Relaxed structures: amorphous Zn50Ge22W17Al11 oxide

A learned potential made each cell by melting and quenching, and DFT then relaxed it at 0 K.

A cell of the glass, with its volume free (Al4Ge8O62W7Zn19), relaxed in r2SCAN+rVV10:
100
Lattice="10.8881 0 0 0 10.8881 0 0 0 10.8881" pbc="T T T"
O 9.021 8.511 0.045
Zn 2.823 5.275 0.074
O 5.571 9.714 0.089
W 1.148 0.931 0.159
O 6.864 5.254 0.203
W 4.302 8.516 0.217
Zn 1.231 8.461 0.484
Zn 6.359 0.563 0.579
O 7.258 2.603 0.563
O 2.893 9.486 0.738
O 8.191 10.848 0.763
O 2.349 6.857 1.058
O 9.371 6.016 1.196
O 2.57 3.732 1.384
Zn 4.29 2.901 1.49
O 4.956 7.739 1.708
W 9.133 9.666 1.731
O 1.523 0.963 1.856
O 5.152 1.254 1.918
O 10.783 8.694 1.882
Zn 7.071 2.998 2.549
O 5.618 4.153 2.496
O 10.775 3.219 2.62
Zn 5.56 6.162 2.63
Zn 9.949 5.076 2.74
O 8.083 8.713 2.725
Ge 1.586 3.71 2.846
Ge 2.433 6.63 2.819
O 9.868 0.067 2.861
O 1.051 5.459 3.036
Al 10.029 1.772 3.404
O 3.779 5.749 3.361
O 2.303 8.256 3.432
Al 5.115 0.594 3.548
O 8.369 2.265 3.608
Zn 0.36 8.858 3.705
O 6.604 10.664 3.967
O 2.599 3.13 4.131
Zn 4.513 3.912 4.137
O 6.619 6.871 4.158
O 9.219 5.506 4.426
Zn 6.963 8.841 4.39
O 3.867 10.625 4.395
O 5.243 2.025 4.641
Al 2.89 9.26 4.775
Zn 7.235 1.44 4.927
O 0.086 1.782 4.856
O 1.287 9.975 4.974
Ge 7.588 5.741 5.1
O 10.096 8.142 5.087
O 6.945 4.164 5.464
O 1.641 6.628 5.457
Zn 10.641 6.275 5.589
Ge 0.728 0.512 5.817
O 4.199 4.881 5.837
Zn 4.236 0.831 6.095
Zn 2.562 2.826 6.08
O 3.584 8.506 6.187
O 7.727 9.107 6.231
Ge 2.785 5.742 6.359
Ge 9.509 9.173 6.353
O 2.143 1.035 6.676
Zn 5.6 3.744 6.737
O 7.885 6.46 6.687
O 10.201 10.751 6.671
O 7.189 1.261 6.819
O 1.725 4.344 6.92
O 4.268 2.465 7.268
O 10.307 5.364 7.28
O 5.208 10.464 7.335
Ge 4.457 8.883 7.618
O 5.714 7.539 7.783
Al 7.638 7.896 7.799
Zn 8.419 5.074 7.928
O 3.249 6.339 7.953
O 9.485 8.46 7.965
O 10.838 2.661 8.218
W 6.921 0.236 8.262
W 0.493 4.322 8.425
O 5.831 4.793 8.493
Ge 4.837 6.226 8.669
O 7.112 9.38 8.75
O 8.644 0.504 8.967
O 7.938 3.499 8.959
Zn 3.921 2.228 9.082
O 8.133 6.695 9.216
O 3.742 8.805 9.192
Zn 9.643 9.756 9.422
O 5.999 1.221 9.469
Zn 9.34 2.213 9.48
O 1.904 4.407 9.548
O 10.159 4.961 9.747
O 2.583 1.372 10.072
O 0.284 7.314 10.081
W 6.572 3.792 10.256
O 4.481 6.557 10.35
O 4.738 3.44 10.464
W 9.538 6.714 10.459
O 0.367 10.236 10.496
O 10.68 2.074 10.863

A cell of the glass, with its volume free (Al4Ge9O61W6Zn19), relaxed in r2SCAN+rVV10:
99
Lattice="10.6788 0 0 0 10.6788 0 0 0 10.6788" pbc="T T T"
O 5.202 5.24 0.048
O 7.172 0.714 0.12
O 9.782 10.518 0.063
W 9.499 8.357 0.601
Zn 1.301 10.067 0.643
O 9.124 2.629 0.693
O 3.977 0.7 0.753
Zn 8.761 4.785 0.792
Ge 4.483 9.52 0.952
W 8.641 1.029 1.162
O 5.332 7.879 1.188
O 2.827 8.988 1.22
O 1.437 1.167 1.35
Zn 1.884 7.323 1.25
O 2.258 3.791 1.35
O 10.654 4.774 1.366
O 9.094 6.791 1.402
W 2.955 2.048 1.532
O 4.913 2.937 1.526
Zn 5.835 1.262 1.599
Ge 5.515 4.562 1.674
O 8.25 9.337 1.775
O 7.237 4.524 2.051
O 10.671 8.889 2.243
O 5.462 10.177 2.315
O 7.481 1.594 2.615
Zn 6.595 8.617 2.618
O 9.758 0.573 2.65
O 4.519 5.435 2.78
Zn 1.5 4.571 2.902
O 1.471 6.567 3.024
O 3.157 1.94 3.288
Zn 9.948 6.258 3.269
Zn 7.964 3.36 3.482
W 9.503 9.621 3.574
O 9.602 4.381 3.98
O 6.106 7.624 4.103
O 9.096 7.784 4.125
Al 5.079 6.233 4.222
O 7.937 10.11 4.366
Zn 6.532 0.688 4.491
O 2.792 8.771 4.455
Ge 2.101 7.153 4.619
O 1.619 4.04 4.745
O 0.032 9.934 4.876
O 7.059 2.518 5.044
O 6.377 5.263 4.959
O 4.763 0.263 5.165
O 10.416 1.828 5.156
Zn 3.521 1.904 5.184
Ge 10.642 3.53 5.174
O 3.514 6.22 5.159
Zn 7.456 7.09 5.441
O 0.667 6.913 5.562
Ge 3.454 9.896 5.63
O 2.241 0.493 5.917
O 4.501 3.369 5.893
Ge 6.194 3.788 5.878
Al 0.448 0.548 6.161
Zn 10.078 8.321 6.224
Zn 2.985 4.56 6.259
O 5.895 7.72 6.729
O 10.33 4.153 6.778
O 8.849 6.946 6.897
O 3.593 9.098 7.239
O 0.013 9.786 7.333
O 2.277 3.04 7.42
O 6.907 4.374 7.365
Zn 10.634 6.003 7.375
O 0.431 1.538 7.745
O 6.333 10.119 7.799
O 3.574 5.143 8.107
O 1.452 7.212 8.055
W 5.346 8.686 8.095
O 3.942 1.068 8.153
Al 10.481 3.205 8.324
Zn 1.703 9.113 8.265
O 8.858 2.501 8.573
Zn 8.037 6.631 8.614
W 2.397 1.759 8.679
Ge 7.507 3.542 8.811
Zn 10.233 0.229 8.928
Ge 2.668 6.366 8.945
O 0.053 4.905 9.12
O 6.362 7.445 9.178
Zn 5.701 0.788 9.263
O 6.042 2.714 9.307
Zn 4.553 3.948 9.327
O 1.737 0.02 9.376
O 3.906 7.533 9.393
O 7.936 4.997 9.723
O 8.755 8.177 9.692
O 0.824 2.749 9.817
O 5.021 9.698 9.899
O 3.244 2.674 10.055
Al 5.265 6.953 10.433
Ge 0.967 4.372 10.638
O 2.159 5.812 10.557
O 0.561 8.196 10.634

A cell of the glass, with its volume free (Al4Ge8O62W7Zn19), relaxed in r2SCAN+rVV10:
100
Lattice="10.8655 0 0 0 10.8655 0 0 0 10.8655" pbc="T T T"
Zn 1.441 8.943 0.032
O 6.103 8.412 0.162
O 10.31 5.892 0.257
Ge 4.581 1.504 0.442
O 8.512 3.474 0.42
O 10.508 1.534 0.56
O 3.406 8.706 0.644
Zn 9.617 10.67 0.748
Zn 1.534 1.236 0.824
Zn 4.147 4.684 0.849
O 2.475 5.638 0.88
O 5.023 0.037 1.251
Ge 0.785 5.489 1.296
Ge 9.959 2.949 1.401
O 0.662 3.703 1.393
O 9.374 8.745 1.398
Zn 6.896 9.867 1.374
O 1.015 7.651 1.505
O 4.305 2.859 1.553
O 1.446 10.308 1.662
O 5.452 5.741 1.865
Zn 3.36 10.008 2.151
W 10.388 7.822 2.507
O 2.528 1.478 2.63
O 9.179 0.42 2.656
O 10.845 5.895 2.875
O 9.186 3.104 2.981
O 8.779 7.031 3.345
O 7.169 9.481 3.256
Zn 1.173 0.082 3.47
W 3.522 2.731 3.516
W 5.603 5.598 3.63
O 5.165 3.692 3.684
O 2.39 3.978 3.735
Zn 9.243 4.98 3.749
O 10.832 8.907 3.86
O 3.968 10.111 3.905
O 7.06 1.29 4.134
W 9.061 1.311 4.171
O 7.256 4.872 4.204
Ge 7.668 8.106 4.195
Zn 5.843 10.603 4.203
O 0.055 1.55 4.35
O 6.17 7.245 4.301
O 4.025 5.964 4.38
Zn 6.73 3.053 4.907
O 3.851 1.969 5.157
O 1.706 10.575 5.329
O 9.155 10.836 5.424
O 9.992 4.985 5.542
Al 3.42 9.865 5.596
O 8.631 2.642 5.732
Zn 10.677 9.59 5.66
O 8.454 8.26 5.786
O 5.333 9.458 5.827
Zn 1.226 1.465 6.037
Zn 3.225 6.559 5.995
O 1.233 3.336 6.323
O 1.312 6.33 6.464
O 2.956 8.391 6.544
O 5.859 3.343 6.625
Al 4.794 1.917 6.737
Zn 8.443 4.352 6.756
W 0.416 4.847 6.85
Zn 8.207 1.208 7.039
O 7.306 5.979 7.037
O 3.842 0.162 7.06
O 6.279 0.861 7.115
O 3.875 5.154 7.201
Ge 7.877 7.61 7.343
O 0.372 9.227 7.442
Ge 5.589 10.127 7.421
Zn 5.73 5.044 7.62
O 3.583 2.334 8.024
Al 1.914 8.491 7.973
O 6.761 8.848 8.031
O 1.17 0.943 8.104
O 9.937 5.061 8.101
O 9.14 0.06 8.236
Ge 3.163 4.016 8.359
O 8.187 2.766 8.463
Ge 10.81 10.586 8.538
Al 2.9 0.592 8.637
O 1.522 4.554 8.604
O 8.976 7.826 8.684
O 2.629 9.704 9.098
O 1.333 7.402 9.248
O 4.258 7.373 9.174
O 5.093 10.335 9.19
Zn 10.332 6.613 9.393
Zn 8.169 9.53 9.432
O 6.675 4.784 9.511
O 3.982 4.565 9.802
W 7.344 3.232 9.927
Zn 2.611 6.132 9.856
W 4.608 8.786 10.167
O 10.828 9.962 10.157
O 5.908 2.149 10.287
O 3.076 1.251 10.391
O 7.845 10.699 10.85

A cell of the glass, with its volume free (Al4Ge9O61W6Zn19), relaxed in r2SCAN+rVV10:
99
Lattice="10.9494 0 0 0 10.9494 0 0 0 10.9494" pbc="T T T"
O 3.876 0.215 0.131
O 1.46 1.678 0.158
O 0.136 4.131 0.27
O 2.852 7.784 0.308
O 7.638 5.884 0.389
O 0.675 9.97 0.371
O 9.98 1.357 0.542
O 6.138 3.637 0.596
Zn 2.633 9.7 0.67
W 9.152 6.924 0.777
O 9.036 8.701 0.804
O 5.621 7.738 0.937
O 7.3 1.549 1.232
Ge 4.454 3.876 1.19
W 10.692 2.865 1.401
O 6.481 10.096 1.388
O 3.801 5.294 1.921
Zn 10.328 9.713 1.878
Zn 3.854 7.242 1.959
O 10.18 6.343 2.084
O 9.276 3.47 2.313
Zn 7.279 3.267 2.355
Al 6.439 8.537 2.373
O 4.385 2.655 2.474
O 3.088 9.255 2.485
O 1.036 2.739 2.605
O 9.211 0.121 2.722
W 7.443 0.255 2.697
O 7.792 7.312 2.672
O 6.431 4.837 3.042
O 0.394 8.885 3.238
Zn 2.752 2.084 3.323
O 5.134 7.881 3.394
O 7.017 9.752 3.682
O 6.932 1.621 3.788
Ge 7.496 6.002 3.796
Ge 1.959 9.517 3.771
Zn 10.83 7.146 3.904
O 1.795 0.361 4.011
Zn 4.822 4.16 4.045
O 0.52 5.452 4.386
Zn 10.283 4.023 4.459
O 10.264 2.199 4.763
O 3.105 3.406 4.759
O 8.578 5.015 4.779
Zn 2.273 5.319 4.874
O 4.08 5.828 4.863
Ge 5.05 7.233 4.984
O 9.41 7.843 5.123
O 2.278 8.378 5.067
Al 0.612 1.079 5.177
O 6.695 6.605 5.318
Zn 6.051 1.699 5.621
O 6.22 3.713 5.552
Zn 9.076 1.25 5.922
O 10.561 10.856 5.984
O 4.345 1.314 6.324
Al 3.187 2.615 6.341
O 4.598 8.281 6.309
O 1.592 1.894 6.362
O 7.427 0.805 6.5
W 7.467 4.623 6.571
O 2.022 6.454 6.772
W 8.942 7.872 6.828
Ge 2.797 8.073 6.827
O 8.514 3.338 7.049
O 7.523 8.941 7.093
O 8.646 6.134 7.244
O 3.339 3.973 7.497
O 2.3 9.644 7.481
Zn 0.418 10.084 7.507
Zn 3.788 0.045 7.724
Al 1.992 5.05 7.838
O 10.313 8.448 7.791
O 6.358 4.985 7.924
O 0.522 4.092 8.038
Zn 7.019 10.79 7.994
Zn 0.865 2.206 8.115
Zn 5.621 8.305 8.06
O 3.714 7.646 8.481
O 2.733 1.423 8.718
O 5.294 10.163 8.675
O 10.899 0.597 8.825
Zn 4.798 4.131 8.785
O 5.735 2.48 9.178
O 6.857 7.634 9.324
Zn 10.85 5.056 9.536
O 2.013 5.647 9.494
O 7.397 0.526 9.833
O 8.452 3.223 9.933
Ge 3.234 6.784 9.92
O 4.752 5.754 10.163
O 10.064 6.606 10.234
Ge 3.106 1.638 10.39
W 7.08 2.269 10.365
Ge 0.248 0.495 10.519
Ge 6.233 6.708 10.611
Zn 5.714 10.388 10.577
O 3.596 3.301 10.674

A cell of the glass, with its volume free (Al4Ge8O62W7Zn19), relaxed in r2SCAN+rVV10:
100
Lattice="10.9294 0 0 0 10.9294 0 0 0 10.9294" pbc="T T T"
Zn 3.102 5.652 0.452
O 2.778 7.768 0.499
O 9.589 3.537 0.611
W 2.615 0.219 0.806
O 9.595 6.338 0.786
Zn 8.264 7.949 0.831
O 1.754 1.732 1.042
W 8.398 4.793 1.261
O 9.466 9.301 1.294
Al 9.065 0.059 1.432
Zn 5.125 4.014 1.387
Zn 0.039 2.542 1.574
O 6.952 3.826 1.673
O 7.363 0.173 1.825
O 1.786 5.283 1.872
O 4.681 5.939 1.853
O 4.302 0.282 2.036
O 7.264 6.574 2.023
O 5.743 8.908 2.02
Ge 2.297 8.23 2.155
O 2.159 9.982 2.275
O 10.151 1.015 2.445
O 0.631 7.804 2.434
Zn 10.924 5.98 2.479
O 3.816 3.255 2.575
W 5.673 7.26 2.666
W 5.887 0.125 2.884
O 9.197 4.882 2.893
Ge 2.334 4.1 3.036
O 0.91 3.084 3.281
O 3.578 7.762 3.26
O 6.013 1.748 3.571
Zn 10.82 8.927 3.793
Ge 10.221 0.835 4.217
Zn 4.739 2.976 4.314
O 9.573 10.158 4.334
O 5.994 7.316 4.424
O 5.931 10.14 4.413
O 0.158 5.486 4.507
Zn 9.653 4.181 4.649
O 2.735 4.353 4.738
O 9.331 2.232 4.789
O 1.156 8.067 5.081
Zn 3.062 8.109 5.102
O 0.776 0.874 5.201
Zn 1.538 2.701 5.232
O 3.515 1.841 5.449
O 5.563 4.38 5.396
Ge 0.389 6.652 5.78
Zn 6.237 8.794 5.76
O 3.514 9.844 5.786
Zn 3.836 5.155 6.051
O 9.697 7.191 6.201
O 8.573 4.302 6.289
O 3.984 7.022 6.413
Ge 6.863 4.118 6.534
O 8 9.321 6.48
W 3.571 0.466 6.616
Zn 8.951 2.272 6.68
O 6.865 2.309 6.753
O 0.913 3.458 6.913
Zn 0.387 0.272 7.079
O 1.255 6.142 7.202
O 10.815 9.344 7.211
O 5.104 0.519 7.505
W 9.235 8.555 7.458
O 2.206 0.645 7.732
O 5.771 8.599 7.682
O 9.794 1.094 7.854
O 3.35 4.588 7.864
O 6.426 4.976 8.026
Ge 4.381 7.595 8.016
W 1.39 4.484 8.3
Ge 6.353 1.705 8.389
O 8.548 7.055 8.513
O 3.038 8.501 8.711
O 5.067 2.783 8.831
Al 4.806 4.59 8.932
O 10.559 4.79 8.986
O 8.946 9.642 9.044
O 7.938 2.356 9.148
O 6.963 0.245 9.191
Al 8.769 0.642 9.236
O 5.018 6.433 9.213
Al 6.997 6.426 9.301
Zn 6.736 9.329 9.286
O 1.797 3.209 9.5
Zn 9.054 3.765 9.498
O 1.992 5.953 9.731
O 0.227 8.042 9.718
Zn 10.028 6.465 9.814
Ge 1.926 7.718 9.817
Zn 3.474 2.439 9.966
O 7.705 5.17 10.378
O 6.914 7.84 10.405
O 3.854 0.634 10.486
O 4.228 4.243 10.623
Zn 10.508 9.692 10.554
O 1.522 10.213 10.662
O 9.588 0.627 10.783

A cell of the glass, with its volume free (Al4Ge8O59W6Zn19), relaxed in r2SCAN+rVV10:
96
Lattice="10.6035 0 0 0 10.6035 0 0 0 10.6035" pbc="T T T"
O 8.024 3.327 0.213
Ge 5.568 10.093 0.243
O 0.234 2.517 0.321
Zn 4.233 6.978 0.481
Zn 7.396 7.336 0.512
O 6.4 1.01 0.569
O 5.718 8.319 0.649
Zn 0.637 8.552 0.675
O 3.408 1.911 0.781
W 6.462 4.403 0.794
O 4.76 5.185 0.947
O 9.251 8.036 0.89
O 0.28 10.477 0.892
O 10.47 5.447 0.978
Zn 9.482 3.501 1.404
O 7.524 5.607 1.607
Zn 1.938 2.605 1.706
Zn 4.998 1.743 1.875
O 1.3 7.35 2.014
O 4.846 10.159 1.987
O 6.128 3.298 2.168
O 2.174 4.528 2.31
Al 10.378 0.485 2.496
O 4.235 7.286 2.531
O 8.986 1.694 2.567
W 0.67 5.568 2.633
O 7.299 8.254 2.64
Al 5.562 8.551 2.553
Ge 9.024 8.204 2.699
Zn 4.075 5.25 2.753
O 1.095 1.489 3.016
O 10.25 4.158 3.181
O 9.836 9.628 3.262
O 9.623 6.748 3.52
Zn 2.602 7.755 3.491
O 4.114 1.819 3.717
Zn 4.018 10.543 3.849
W 8.373 2.347 4.211
O 5.382 9.15 4.248
O 7.686 3.982 4.326
O 1.615 6.174 4.31
O 2.49 9.472 4.312
O 4.439 4.649 4.501
Zn 1.114 2.273 4.731
Zn 8.293 5.783 4.729
O 7.207 1.173 4.826
Ge 4.167 2.994 5.013
O 6.918 7.096 5.148
O 9.796 2.269 5.238
O 4.026 7.181 5.548
O 2.517 3.325 5.678
Zn 2.964 5.423 5.736
Zn 0.453 6.792 5.797
W 5.549 8.047 5.779
O 9.92 5.221 5.856
Ge 1.751 9.747 5.885
O 1.513 0.848 6.031
O 0.35 8.663 6.152
O 5.178 2.374 6.293
Zn 6.466 0.685 6.587
O 5.319 9.683 6.709
O 8.132 10.059 7.026
O 7.906 5.571 7.236
O 1.883 6.188 7.208
Zn 1.961 2.165 7.403
O 8.295 2.971 7.351
W 9.43 4.28 7.394
O 2.573 9.304 7.386
O 5.188 4.693 7.64
O 5.837 7.442 7.628
O 0.418 3.337 7.709
Ge 5.244 2.954 8.096
Ge 6.442 5.859 8.124
Zn 0.873 8.7 8.103
O 6.384 1.563 8.343
Zn 4.26 8.974 8.29
O 3.631 2.334 8.473
W 8.453 9.673 8.694
O 8.761 7.91 8.787
Ge 2.264 6.347 8.918
O 10.341 9.961 8.976
O 9.663 4.962 9.096
O 1.577 1.091 9.217
O 3.636 7.369 9.341
O 6.83 9.7 9.503
O 0.927 7.448 9.571
O 8.778 0.934 9.668
Zn 0.737 3.92 9.674
Al 3.235 1.249 9.806
O 5.854 3.345 9.844
O 2.315 4.891 9.813
O 6.752 5.922 9.85
O 4.166 10.32 9.773
Al 7.242 1.969 9.898
Ge 0.013 0.889 10.034
Zn 9.747 6.602 10.048
